Relaxed point defects in MgAl4Li2Te8 (P-4)

Each is one defect in a periodic cell, named by the atoms that it adds and removes. Nearby atoms may have rearranged, and its site needn't be the most stable one. Unless it was free, the lattice is the bulk crystal's, which may come from another functional.

One Te vacancy (Al16Li8Mg4Te31, charge +2), relaxed in r2SCAN+rVV10:
59
Lattice="-12.6419 0 0 0 -12.6419 0 -6.321 -6.321 11.6646" pbc="T T T"
Mg -12.612 -12.683 0.079
Mg -6.394 -12.638 0.078
Al -3.174 -9.441 0.081
Al -3.111 -3.183 0.058
Te -10.992 -10.961 1.538
Te -7.909 -8.008 1.509
Te -11.065 -4.631 1.526
Te -4.732 -4.637 1.527
Te -8.03 -1.683 1.537
Te -4.724 -10.958 1.573
Te -1.548 -8.018 1.556
Te -1.622 -1.684 1.586
Li -9.497 -6.357 3.036
Al -6.359 -3.113 3.026
Al -12.576 -9.5 3.129
Al -6.358 -9.478 3.094
Li -3.117 -6.366 3.092
Al -12.647 -3.17 3.119
Li -9.475 -12.606 3.216
Li -3.172 -12.64 3.171
Te -11.088 -14.34 4.524
Te -4.828 -14.315 4.482
Te -14.152 -10.987 4.493
Te -11.041 -7.973 4.542
Te -14.202 -4.672 4.512
Te -7.837 -4.711 4.46
Te -7.88 -10.889 4.602
Te -4.692 -8.107 4.578
Al -5.811 -5.977 5.352
Al -12.642 -12.668 5.83
Al -6.346 -12.645 5.825
Al -12.668 -6.353 5.79
Te -10.885 -4.776 7.035
Te -14.304 -14.217 7.13
Te -8.006 -14.191 7.135
Te -4.612 -11.147 7.096
Te -14.302 -7.871 7.139
Te -11 -11.112 7.159
Te -4.645 -4.707 7.216
Li -12.607 -15.792 8.498
Al -15.795 -12.688 8.546
Al -9.5 -12.656 8.542
Li -12.716 -9.552 8.498
Li -6.226 -9.627 8.526
Li -6.389 -15.764 8.555
Al -15.76 -6.32 8.551
Al -9.985 -5.982 9.019
Te -14.3 -17.352 10.107
Te -17.275 -14.274 10.119
Te -10.935 -14.266 10.134
Te -14.372 -11.042 10.118
Te -8.029 -11.011 10.09
Te -17.31 -7.905 10.069
Te -8.034 -17.379 10.197
Te -11.04 -8.021 10.175
Al -15.787 -15.81 11.648
Mg -12.647 -12.637 11.616
Mg -6.319 -12.64 11.627
Al -15.862 -9.495 11.628

One Te vacancy (Al16Li8Mg4Te31, charge -2), relaxed in r2SCAN+rVV10:
59
Lattice="-12.6419 0 0 0 -12.6419 0 -6.321 -6.321 11.6646" pbc="T T T"
Mg -12.632 -6.422 0.033
Mg -6.409 -6.36 0.028
Al -9.521 -3.071 0.019
Al -3.114 -3.133 0.025
Al -9.657 -10.033 0.1
Mg -12.096 -11.681 0.653
Te -7.998 -8.176 1.423
Te -1.504 -1.623 1.418
Te -4.703 -10.961 1.51
Te -11.026 -4.621 1.536
Te -4.738 -4.606 1.515
Te -1.662 -8.051 1.558
Te -7.913 -1.641 1.556
Al -12.763 -10.023 2.834
Li -9.598 -12.362 2.867
Al -6.344 -9.46 3.03
Al -12.676 -3.117 3.032
Li -3.101 -12.695 3.093
Li -9.487 -6.504 3.086
Li -3.149 -6.299 3.096
Al -6.324 -3.147 3.112
Te -11.244 -8.24 4.239
Te -11.19 -14.071 4.327
Te -7.847 -4.734 4.447
Te -4.798 -14.278 4.529
Te -7.887 -10.967 4.455
Te -4.778 -7.991 4.463
Te -14.109 -4.679 4.511
Te -14.432 -10.928 4.669
Al -12.599 -6.519 5.701
Al -12.788 -12.569 5.815
Al -6.375 -12.618 5.84
Al -6.279 -6.338 5.836
Te -10.913 -4.941 7.037
Te -8.027 -14.185 7.146
Te -11.032 -11.087 7.145
Te -14.339 -7.91 7.127
Te -14.316 -14.172 7.214
Te -7.901 -7.902 7.189
Te -4.648 -4.786 7.174
Te -4.767 -11.1 7.287
Li -12.502 -15.826 8.373
Li -6.316 -15.766 8.59
Al -15.879 -12.684 8.639
Al -9.511 -12.615 8.553
Li -12.663 -9.472 8.569
Al -15.723 -6.301 8.597
Al -9.36 -6.313 8.593
Li -6.233 -9.325 8.8
Te -14.15 -17.323 9.976
Te -10.992 -14.227 10.094
Te -10.895 -7.933 10.105
Te -7.93 -17.36 10.243
Te -17.222 -14.341 10.223
Te -8.005 -11.062 10.159
Te -14.398 -10.998 10.157
Te -17.267 -7.603 10.394
Al -9.49 -15.766 11.629
Mg -12.617 -6.314 11.599

One Te vacancy (Al16Li8Mg4Te31, charge +1, atomic moments summing to 0.3 μB), relaxed in r2SCAN+rVV10:
59
Lattice="-12.6419 0 0 0 -12.6419 0 -6.321 -6.321 11.6646" pbc="T T T"
Al -3.146 -3.209 0.022
Mg -12.639 -12.659 0.058
Al -3.129 -9.498 0.062
Te -7.903 -8.016 1.513
Te -4.727 -4.67 1.547
Te -11.039 -4.629 1.527
Te -1.625 -1.713 1.546
Te -7.976 -1.638 1.48
Te -10.996 -10.966 1.55
Te -4.706 -10.967 1.597
Te -1.559 -8.014 1.567
Al -6.361 -3.104 2.995
Al -12.584 -9.487 3.13
Al -6.343 -9.492 3.094
Li -9.49 -6.365 3.06
Li -3.11 -6.373 3.108
Al -12.654 -3.17 3.099
Li -3.143 -12.664 3.154
Li -9.444 -12.606 3.192
Te -11.098 -14.316 4.481
Te -4.826 -14.314 4.47
Te -14.156 -10.988 4.496
Te -11.055 -7.974 4.548
Te -14.197 -4.669 4.498
Te -7.841 -4.681 4.456
Te -7.881 -10.881 4.613
Te -4.704 -8.09 4.589
Al -5.813 -5.942 5.347
Al -12.641 -12.671 5.825
Al -6.343 -12.648 5.821
Al -12.636 -6.306 5.824
Te -10.828 -4.8 6.998
Te -14.297 -14.223 7.136
Te -7.997 -14.2 7.127
Te -4.627 -11.15 7.122
Te -14.294 -7.846 7.142
Te -10.992 -11.133 7.161
Te -4.642 -4.691 7.222
Li -12.566 -15.857 8.432
Li -12.719 -9.561 8.493
Li -6.274 -9.608 8.52
Li -6.415 -15.788 8.584
Al -15.788 -12.693 8.554
Al -9.498 -12.683 8.555
Al -15.767 -6.315 8.561
Al -10.442 -5.612 9.392
Te -14.311 -17.353 10.111
Te -17.271 -14.28 10.123
Te -10.927 -14.304 10.134
Te -14.366 -11.052 10.123
Te -8.013 -11.056 10.104
Te -10.989 -8.121 10.096
Te -17.316 -7.91 10.072
Te -8.034 -17.397 10.173
Mg -12.626 -12.659 11.609
Al -15.84 -9.477 11.631
Mg -12.563 -6.334 11.609
Al -15.789 -15.824 11.656
Mg -18.945 -12.656 11.653

One Te vacancy (Al16Li8Mg4Te31, charge -1, atomic moments summing to 0.4 μB), relaxed in r2SCAN+rVV10:
59
Lattice="-12.6419 0 0 0 -12.6419 0 -6.321 -6.321 11.6646" pbc="T T T"
Mg -6.403 -6.358 0.042
Al -9.519 -3.086 0.024
Al -3.106 -3.116 0.021
Al -9.751 -9.877 0.119
Mg -12.172 -11.816 0.564
Te -1.489 -1.604 1.436
Te -4.715 -10.963 1.508
Te -8.03 -8.171 1.45
Te -1.629 -8.04 1.522
Te -11.032 -4.624 1.538
Te -4.713 -4.608 1.519
Te -7.896 -1.673 1.552
Li -9.513 -12.466 2.929
Al -12.681 -9.802 2.861
Al -6.353 -9.477 3.041
Al -12.665 -3.121 3.043
Li -3.146 -12.724 3.066
Li -9.475 -6.44 3.081
Li -3.147 -6.301 3.112
Al -6.311 -3.166 3.124
Te -11.149 -14.113 4.343
Te -11.167 -8.179 4.309
Te -4.787 -14.296 4.541
Te -14.32 -10.967 4.521
Te -7.885 -10.975 4.477
Te -4.781 -8 4.453
Te -14.114 -4.675 4.51
Te -7.854 -4.725 4.466
Al -12.618 -6.48 5.744
Al -12.726 -12.589 5.812
Al -6.358 -12.629 5.844
Al -6.288 -6.346 5.827
Te -8.025 -14.183 7.149
Te -11.027 -11.078 7.148
Te -14.337 -7.928 7.13
Te -10.947 -4.914 7.092
Te -14.302 -14.17 7.185
Te -4.708 -11.09 7.231
Te -7.916 -7.906 7.175
Te -4.647 -4.798 7.16
Li -12.578 -15.838 8.454
Li -6.333 -15.795 8.559
Al -15.844 -12.67 8.611
Al -9.516 -12.621 8.552
Li -12.661 -9.48 8.586
Al -15.756 -6.326 8.586
Al -9.376 -6.334 8.59
Li -6.232 -9.352 8.751
Te -14.287 -17.333 10.071
Te -10.994 -14.233 10.107
Te -8.016 -11.044 10.138
Te -10.907 -7.93 10.114
Te -7.935 -17.369 10.238
Te -17.26 -14.318 10.178
Te -14.39 -11.007 10.163
Te -17.287 -7.643 10.373
Al -9.498 -15.785 11.627
Mg -12.634 -6.316 11.606
Mg -18.953 -12.687 11.658

One Li vacancy (Al16Li7Mg4Te32, charge -1), relaxed in r2SCAN+rVV10:
59
Lattice="-12.6419 0 0 0 -12.6419 0 -6.321 -6.321 11.6646" pbc="T T T"
Al -9.468 -9.466 0.007
Al -3.173 -9.487 0.007
Mg -0.008 -6.315 0.001
Mg -12.632 -0.002 0.004
Te -4.734 -10.971 1.524
Te -11.029 -10.936 1.54
Te -7.898 -7.992 1.522
Te -1.603 -8.027 1.539
Te -11.03 -4.626 1.528
Te -4.709 -4.626 1.508
Te -7.924 -1.701 1.507
Te -1.602 -1.704 1.525
Li -9.467 -12.653 3.1
Li -3.152 -12.652 3.1
Al -12.641 -9.486 3.131
Al -6.317 -9.481 3.11
Li -9.489 -6.335 3.103
Li -3.165 -6.321 3.104
Al -12.636 -3.164 3.115
Al -6.319 -3.165 3.077
Te -11.103 -14.281 4.51
Te -4.787 -14.3 4.493
Te -14.186 -11.001 4.504
Te -7.876 -10.977 4.513
Te -11.099 -7.978 4.518
Te -4.763 -7.986 4.523
Te -14.17 -4.687 4.506
Te -7.858 -4.672 4.482
Al -6.32 -12.639 5.836
Al -6.32 -6.317 5.837
Al -12.63 -12.626 5.884
Al -12.648 -6.338 5.89
Te -10.958 -4.759 7.149
Te -14.318 -14.197 7.156
Te -7.976 -14.176 7.165
Te -4.664 -11.1 7.162
Te -7.967 -7.852 7.173
Te -4.659 -4.774 7.158
Te -11.136 -11.059 7.319
Te -14.144 -7.895 7.33
Al -9.518 -12.613 8.512
Al -15.772 -6.343 8.516
Li -12.64 -15.807 8.561
Li -6.32 -15.804 8.579
Al -15.758 -12.603 8.577
Li -6.319 -9.486 8.57
Al -9.523 -6.351 8.579
Te -14.279 -10.937 10.029
Te -11.006 -8.016 10.03
Te -14.351 -17.352 10.136
Te -8.033 -17.373 10.142
Te -17.25 -14.223 10.136
Te -10.939 -14.247 10.132
Te -8.025 -11.045 10.124
Te -17.265 -7.916 10.125
Mg -12.668 -12.584 11.584
Al -15.782 -9.515 11.618
Al -9.502 -9.446 11.618
Mg -12.614 -6.372 11.587

One Mg vacancy (Al16Li8Mg3Te32, charge -2), relaxed in r2SCAN+rVV10:
59
Lattice="-12.6419 0 0 0 -12.6419 0 -6.321 -6.321 11.6646" pbc="T T T"
Mg -6.318 0 -0.001
Al -9.526 -9.524 0.061
Al -3.116 -3.114 0.059
Te -11.173 -10.999 1.368
Te -1.471 -1.639 1.369
Te -4.705 -10.939 1.528
Te -7.922 -8.016 1.535
Te -1.611 -8.013 1.518
Te -11.024 -4.621 1.516
Te -4.714 -4.626 1.537
Te -7.931 -1.702 1.525
Li -3.051 -12.71 3.002
Li -9.593 -12.579 3
Al -12.573 -9.523 3.018
Al -12.71 -3.115 3.016
Al -6.318 -9.492 3.096
Li -9.485 -6.313 3.103
Li -3.155 -6.341 3.105
Al -6.323 -3.15 3.094
Te -11.114 -14.316 4.473
Te -4.765 -14.274 4.473
Te -14.167 -10.972 4.465
Te -7.875 -11.018 4.466
Te -11.105 -7.977 4.488
Te -4.79 -7.983 4.514
Te -14.173 -4.671 4.474
Te -7.849 -4.667 4.502
Al -12.641 -12.641 5.785
Al -6.32 -12.642 5.829
Al -12.641 -6.319 5.833
Al -6.319 -6.318 5.87
Te -10.987 -11.11 7.144
Te -14.296 -14.165 7.151
Te -7.946 -14.196 7.192
Te -4.694 -11.081 7.182
Te -14.295 -7.849 7.185
Te -7.989 -7.845 7.186
Te -10.991 -4.78 7.183
Te -4.647 -4.785 7.179
Li -12.657 -15.806 8.566
Al -15.814 -12.637 8.558
Al -9.476 -12.639 8.558
Li -12.63 -9.48 8.561
Al -15.852 -6.38 8.64
Al -9.435 -6.251 8.64
Li -6.382 -15.916 8.663
Li -6.259 -9.376 8.659
Te -14.342 -17.346 10.146
Te -17.255 -14.249 10.131
Te -10.939 -14.25 10.125
Te -14.343 -11.034 10.126
Te -8.03 -11.032 10.132
Te -10.945 -7.936 10.138
Te -7.952 -17.504 10.295
Te -17.336 -7.782 10.285
Al -9.425 -15.851 11.602
Al -15.854 -9.427 11.596
Mg -12.639 -12.64 11.659
Mg -6.317 -12.64 11.658

One Al vacancy (Al15Li8Mg4Te32, charge -3), relaxed in r2SCAN+rVV10:
59
Lattice="-12.6419 0 0 0 -12.6419 0 -6.321 -6.321 11.6646" pbc="T T T"
Al -9.483 -3.159 0.006
Al -3.159 -3.157 0.001
Mg -12.553 -12.575 0.085
Mg -6.396 -6.376 0.079
Te -11.022 -10.824 1.415
Te -7.929 -8.132 1.399
Te -4.711 -10.942 1.522
Te -1.61 -8.024 1.53
Te -11.033 -4.651 1.538
Te -4.724 -4.615 1.528
Te -7.927 -1.673 1.536
Te -1.587 -1.701 1.522
Li -9.621 -12.525 3.007
Al -12.603 -9.619 3.026
Al -6.361 -9.344 3.014
Li -9.339 -6.451 3.001
Li -3.164 -12.637 3.094
Li -3.156 -6.338 3.099
Al -12.626 -3.18 3.098
Al -6.337 -3.141 3.099
Te -7.834 -10.986 4.412
Te -11.127 -7.978 4.428
Te -11.119 -14.28 4.504
Te -4.782 -14.297 4.515
Te -14.218 -10.983 4.527
Te -4.749 -7.99 4.53
Te -14.179 -4.67 4.507
Te -7.847 -4.689 4.493
Al -6.327 -12.584 5.81
Al -12.63 -6.366 5.814
Al -6.272 -6.316 5.846
Al -12.693 -12.647 5.851
Te -4.661 -11.068 7.14
Te -14.298 -7.885 7.135
Te -14.294 -14.153 7.243
Te -7.949 -14.158 7.162
Te -10.99 -11.097 7.151
Te -7.974 -7.858 7.154
Te -11.007 -4.788 7.164
Te -4.669 -4.805 7.232
Al -15.941 -12.686 8.643
Al -9.496 -12.65 8.559
Li -12.652 -9.483 8.574
Li -6.314 -9.481 8.575
Al -15.671 -6.276 8.636
Al -9.466 -6.304 8.561
Li -12.764 -15.942 8.665
Li -6.195 -15.662 8.657
Te -7.995 -17.354 10.121
Te -10.96 -14.245 10.12
Te -14.348 -11.028 10.136
Te -8.025 -11.049 10.145
Te -17.263 -7.93 10.135
Te -10.938 -7.909 10.142
Te -14.473 -17.335 10.25
Te -17.139 -14.273 10.256
Mg -12.713 -18.87 11.572
Mg -18.894 -12.736 11.577
Al -9.479 -15.802 11.656

One interstitial Te atom (Al16Li8Mg4Te33, charge -2), loosely relaxed in r2SCAN+rVV10:
61
Lattice="-12.6419 0 0 0 -12.6419 0 -6.321 -6.321 11.6646" pbc="T T T"
Mg -6.284 -6.347 0.014
Mg -6.338 -12.545 0.223
Al -9.113 -9.967 0.53
Te -8.045 -2.022 1.144
Te -11.104 -4.716 1.319
Te -1.602 -1.701 1.42
Te -4.554 -10.693 1.463
Te -1.566 -7.778 1.507
Te -4.672 -4.604 1.467
Te -11.354 -11.006 1.572
Te -7.884 -7.879 1.651
Te -7.867 -11.531 2.355
Li -3.179 -12.543 2.909
Al -12.58 -3.163 2.922
Al -6.451 -3.158 2.881
Al -12.797 -9.426 3.078
Li -9.582 -6.273 3.056
Li -3.231 -6.281 3.109
Al -6.495 -9.518 3.348
Te -4.977 -14.133 4.204
Te -11.083 -14.264 4.34
Li -9.861 -11.659 4.281
Te -14.088 -4.689 4.35
Te -7.876 -4.64 4.416
Te -14.306 -10.987 4.519
Te -11.104 -8.032 4.483
Te -4.768 -7.95 4.567
Te -7.667 -10.482 5.644
Al -12.798 -12.814 5.714
Al -12.599 -6.303 5.792
Al -6.277 -6.193 5.794
Al -6.329 -12.678 5.936
Te -14.348 -14.476 6.985
Te -11.153 -11.259 7.069
Te -14.26 -7.84 7.096
Te -11.029 -4.65 7.087
Te -4.568 -4.673 7.064
Te -7.973 -14.304 7.172
Te -7.961 -7.5 7.312
Te -4.534 -11.425 7.359
Li -6.442 -9.624 8.084
Al -9.495 -12.68 8.466
Li -12.592 -9.424 8.524
Al -15.797 -6.307 8.489
Li -12.658 -15.796 8.594
Li -6.116 -15.717 8.605
Al -15.707 -13.05 8.636
Al -9.555 -6.058 8.64
Te -14.221 -11.244 9.915
Te -17.312 -8.047 9.877
Te -8.035 -11.006 9.962
Te -14.291 -17.442 10.072
Te -7.918 -17.228 10.097
Te -10.907 -14.23 10.099
Te -10.973 -7.791 10.15
Te -17.024 -14.519 10.371
Mg -6.251 -12.738 11.348
Al -15.846 -9.757 11.316
Al -9.484 -9.463 11.539
Mg -6.3 -6.408 11.483
Al -9.313 -15.665 11.66

One interstitial Te atom (Al16Li8Mg4Te33, charge -1, atomic moments summing to 0.6 μB), relaxed in r2SCAN+rVV10:
61
Lattice="-12.6419 0 0 0 -12.6419 0 -6.321 -6.321 11.6646" pbc="T T T"
Mg -6.308 -12.632 0.193
Al -9.17 -9.92 0.531
Te -8.002 -2.034 1.201
Te -4.533 -10.787 1.433
Te -11.087 -4.712 1.37
Te -1.604 -1.717 1.44
Te -1.615 -7.8 1.489
Te -4.677 -4.617 1.472
Te -11.394 -10.968 1.575
Te -7.855 -7.877 1.6
Te -7.907 -11.555 2.414
Al -6.412 -3.178 2.936
Li -3.131 -12.581 2.967
Al -12.579 -3.158 2.961
Al -6.321 -9.473 3.135
Al -12.845 -9.4 3.086
Li -9.54 -6.286 3.077
Li -3.2 -6.249 3.097
Te -4.969 -14.116 4.241
Li -10.121 -11.563 4.203
Te -11.085 -14.25 4.366
Te -14.096 -4.676 4.381
Te -11.123 -8.024 4.46
Te -4.679 -7.969 4.525
Te -7.839 -4.675 4.453
Te -14.309 -10.971 4.553
Te -7.698 -10.423 5.343
Al -12.796 -12.798 5.742
Al -12.607 -6.306 5.797
Al -6.225 -6.261 5.772
Al -6.348 -12.632 5.915
Te -14.381 -14.429 7.007
Te -7.986 -14.259 7.125
Te -11.129 -11.23 7.073
Te -14.261 -7.833 7.123
Te -10.998 -4.699 7.095
Te -4.576 -4.708 7.083
Te -4.588 -11.33 7.314
Te -7.913 -7.637 7.266
Li -6.325 -9.539 8.355
Al -9.505 -12.684 8.473
Li -12.606 -9.44 8.515
Al -15.776 -6.295 8.523
Li -12.68 -15.824 8.568
Li -6.148 -15.71 8.567
Al -15.777 -12.991 8.621
Al -9.526 -6.161 8.597
Te -14.265 -11.212 9.905
Te -8.029 -11.039 9.988
Te -17.276 -7.995 9.974
Te -14.281 -17.444 10.146
Te -7.931 -17.264 10.052
Te -10.931 -14.25 10.072
Te -10.949 -7.852 10.124
Te -17.06 -14.502 10.353
Mg -6.248 -12.736 11.416
Al -15.841 -9.743 11.372
Mg -6.338 -6.393 11.516
Al -9.334 -15.69 11.61
Mg -12.604 -12.631 11.62
Al -9.472 -9.489 11.56

One interstitial Te atom (Al16Li8Mg4Te33, charge -3, atomic moments summing to 0.4 μB), loosely relaxed in r2SCAN+rVV10:
61
Lattice="-12.6419 0 0 0 -12.6419 0 -6.321 -6.321 11.6646" pbc="T T T"
Mg -6.362 -12.547 0.215
Al -9.14 -9.944 0.595
Te -8.031 -2.055 1.161
Te -11.119 -4.697 1.318
Te -4.561 -10.692 1.455
Te -1.575 -7.781 1.5
Te -4.692 -4.665 1.472
Te -1.539 -1.574 1.451
Te -11.4 -11.083 1.587
Te -7.837 -7.801 1.636
Te -7.86 -11.559 2.365
Li -3.18 -12.512 2.94
Al -6.444 -3.229 2.879
Al -12.573 -3.107 2.919
Al -12.812 -9.461 3.049
Li -9.553 -6.253 3.044
Li -3.247 -6.3 3.127
Al -6.515 -9.499 3.316
Te -4.976 -14.161 4.177
Li -9.88 -11.624 4.269
Te -14.075 -4.683 4.323
Te -11.068 -14.267 4.394
Te -11.103 -8.039 4.43
Te -7.9 -4.619 4.477
Te -14.321 -10.957 4.567
Te -4.786 -7.96 4.597
Te -7.67 -10.483 5.641
Al -12.802 -12.802 5.725
Al -12.59 -6.313 5.759
Al -6.298 -6.203 5.813
Al -6.333 -12.692 5.897
Te -14.347 -14.474 6.994
Te -7.97 -14.328 7.126
Te -11.15 -11.255 7.076
Te -14.246 -7.846 7.074
Te -11.034 -4.68 7.095
Te -4.575 -4.689 7.073
Te -4.53 -11.437 7.313
Te -7.966 -7.52 7.344
Li -6.43 -9.649 8.082
Al -9.46 -12.686 8.436
Li -12.569 -9.408 8.54
Al -15.764 -6.305 8.487
Li -12.67 -15.82 8.6
Li -6.114 -15.7 8.598
Al -15.733 -13.052 8.635
Al -9.573 -6.083 8.67
Te -14.227 -11.243 9.894
Te -8.042 -11.016 9.941
Te -17.287 -8.058 9.861
Te -14.313 -17.438 10.082
Te -7.924 -17.213 10.079
Te -10.897 -14.231 10.067
Te -10.96 -7.799 10.194
Te -17.059 -14.484 10.371
Mg -6.274 -12.712 11.332
Al -15.838 -9.765 11.319
Mg -6.281 -6.39 11.434
Al -9.325 -15.66 11.649
Al -9.428 -9.458 11.632
Mg -12.589 -12.661 11.65

One interstitial Mg atom (Al16Li8Mg5Te32, charge +2), loosely relaxed in r2SCAN+rVV10:
61
Lattice="-12.6419 0 0 0 -12.6419 0 -6.321 -6.321 11.6646" pbc="T T T"
Al -3.163 -3.162 0.004
Te -11.021 -10.961 1.453
Te -4.702 -10.959 1.487
Te -7.933 -8.012 1.453
Te -1.613 -8.01 1.479
Te -4.706 -4.652 1.516
Te -11.056 -4.602 1.489
Te -7.902 -1.722 1.489
Te -1.612 -1.677 1.512
Li -9.546 -12.739 2.971
Al -12.672 -9.541 2.964
Al -6.291 -9.431 2.972
Li -9.414 -6.242 2.961
Li -3.161 -12.635 3.097
Li -3.158 -6.354 3.093
Al -12.657 -3.154 3.071
Al -6.308 -3.175 3.072
Te -7.795 -11.118 4.298
Te -11.174 -7.851 4.293
Te -11.091 -14.312 4.485
Te -4.757 -14.323 4.476
Te -14.186 -10.942 4.475
Te -4.785 -8.025 4.486
Te -14.214 -4.651 4.463
Te -7.879 -4.659 4.476
Al -12.705 -12.688 5.721
Al -6.266 -6.273 5.723
Mg -9.483 -9.482 5.781
Al -12.702 -6.262 5.843
Al -6.266 -12.705 5.851
Te -14.314 -14.196 7.104
Te -8.023 -14.18 7.087
Te -4.655 -11.084 7.088
Te -14.311 -7.876 7.089
Te -10.944 -4.784 7.076
Te -4.656 -4.761 7.103
Te -11.118 -11.157 7.271
Te -7.848 -7.806 7.275
Li -12.62 -15.803 8.466
Li -6.344 -15.808 8.477
Al -15.811 -12.646 8.501
Al -15.799 -6.312 8.499
Al -9.43 -12.667 8.594
Li -6.228 -9.554 8.62
Li -12.736 -9.412 8.619
Al -9.543 -6.297 8.59
Te -14.317 -17.348 10.047
Te -8.019 -17.349 10.082
Te -17.287 -14.255 10.051
Te -10.958 -14.258 10.08
Te -14.367 -11.05 10.093
Te -8.009 -11.028 10.119
Te -17.242 -7.909 10.092
Te -10.96 -7.936 10.118
Al -15.8 -15.804 11.563
Al -9.486 -15.803 11.616
Mg -18.935 -12.652 11.625
Mg -12.631 -12.619 11.607
Al -15.803 -9.48 11.628
Mg -12.667 -6.308 11.626
Mg -6.332 -6.34 11.606

One interstitial Al atom (Al17Li8Mg4Te32, charge +3), loosely relaxed in r2SCAN+rVV10:
61
Lattice="-12.6419 0 0 0 -12.6419 0 -6.321 -6.321 11.6646" pbc="T T T"
Al -3.202 -3.172 0.1
Te -11.043 -10.992 1.437
Te -8.004 -8.011 1.439
Te -4.777 -10.964 1.522
Te -1.618 -8.038 1.506
Te -11.087 -4.618 1.525
Te -7.948 -1.724 1.519
Te -4.75 -4.67 1.595
Te -1.661 -1.682 1.61
Li -9.605 -12.752 2.983
Al -12.675 -9.595 2.963
Al -6.37 -9.404 2.967
Li -9.444 -6.254 2.984
Li -3.185 -6.393 3.125
Al -12.68 -3.173 3.121
Al -6.373 -3.183 3.114
Li -3.228 -12.612 3.163
Te -7.922 -11.06 4.381
Te -11.125 -7.947 4.385
Te -11.094 -14.338 4.531
Te -4.85 -14.291 4.513
Te -14.204 -10.93 4.505
Te -4.84 -8.061 4.506
Te -14.204 -4.728 4.494
Te -7.96 -4.658 4.52
Al -12.707 -12.679 5.7
Al -6.337 -6.304 5.693
Al -9.518 -9.5 5.809
Al -6.332 -12.708 5.94
Al -12.727 -6.303 5.932
Te -14.28 -14.156 7.133
Te -8.09 -14.186 7.138
Te -4.684 -11.077 7.096
Te -14.373 -7.922 7.107
Te -10.97 -4.812 7.122
Te -4.767 -4.828 7.136
Te -7.972 -7.903 7.246
Te -11.068 -11.088 7.25
Li -12.636 -15.807 8.504
Li -6.412 -15.836 8.512
Al -15.838 -12.644 8.512
Al -15.858 -6.347 8.517
Li -6.266 -9.588 8.641
Li -12.775 -9.409 8.645
Al -9.423 -12.645 8.671
Al -9.626 -6.347 8.656
Te -14.362 -17.367 10.031
Te -17.326 -14.265 10.031
Te -8.071 -17.405 10.116
Te -10.984 -14.236 10.117
Te -14.399 -11.058 10.114
Te -17.301 -7.934 10.116
Te -8.031 -11.011 10.199
Te -11.015 -7.979 10.19
Al -15.844 -15.819 11.536
Al -9.525 -15.822 11.647
Mg -18.945 -12.673 11.647
Mg -12.669 -12.608 11.648
Mg -12.729 -6.313 11.642
Al -15.844 -9.492 11.653
Mg -6.389 -6.39 11.655

Te in place of one Li atom (Al16Li7Mg4Te33, charge +1), relaxed in r2SCAN+rVV10:
60
Lattice="-12.6419 0 0 0 -12.6419 0 -6.321 -6.321 11.6646" pbc="T T T"
Mg -0.015 -12.632 0.01
Al -3.147 -3.095 0.016
Mg -6.221 -6.386 0.168
Al -9.552 -3.101 0.154
Te -11.015 -10.968 1.516
Te -4.716 -10.933 1.49
Te -7.978 -8.075 1.508
Te -1.591 -7.973 1.521
Te -11.098 -4.638 1.601
Te -4.679 -4.576 1.571
Te -7.88 -1.666 1.556
Te -1.597 -1.671 1.572
Al -12.621 -9.467 3.037
Li -9.483 -12.668 3.105
Li -3.213 -12.644 3.085
Al -6.367 -9.517 3.052
Li -9.447 -6.315 3.112
Li -3.141 -6.303 3.108
Al -12.687 -3.165 3.148
Al -6.308 -3.148 3.15
Te -14.177 -10.985 4.402
Te -4.849 -7.953 4.394
Te -11.074 -14.346 4.509
Te -7.873 -11.004 4.494
Te -11.062 -8.003 4.481
Te -7.882 -4.629 4.532
Te -4.758 -14.302 4.563
Te -14.203 -4.67 4.573
Al -12.651 -12.653 5.714
Al -6.31 -12.618 5.836
Al -12.537 -6.289 5.78
Al -6.345 -6.332 5.805
Te -10.856 -11.062 6.939
Te -14.507 -7.791 6.853
Te -8.041 -14.111 7.135
Te -4.631 -11.064 7.129
Te -4.631 -4.823 7.113
Te -14.224 -14.134 7.189
Te -7.96 -7.862 7.164
Te -10.954 -4.788 7.186
Te -13.279 -10.046 8.204
Li -6.388 -15.856 8.411
Li -12.628 -15.823 8.544
Al -15.883 -12.704 8.528
Li -6.317 -9.498 8.535
Al -9.461 -12.585 8.626
Al -15.837 -6.329 8.607
Al -9.424 -6.312 8.599
Te -17.363 -14.368 10.031
Te -14.308 -17.4 10.097
Te -7.976 -17.311 10.126
Te -10.958 -14.215 10.118
Te -10.875 -7.914 10.098
Te -7.999 -10.995 10.157
Te -17.273 -7.956 10.151
Te -14.659 -11.373 10.529
Al -15.83 -15.841 11.589
Mg -18.92 -12.663 11.61
Mg -12.572 -6.358 11.62
Al -9.457 -15.772 11.654
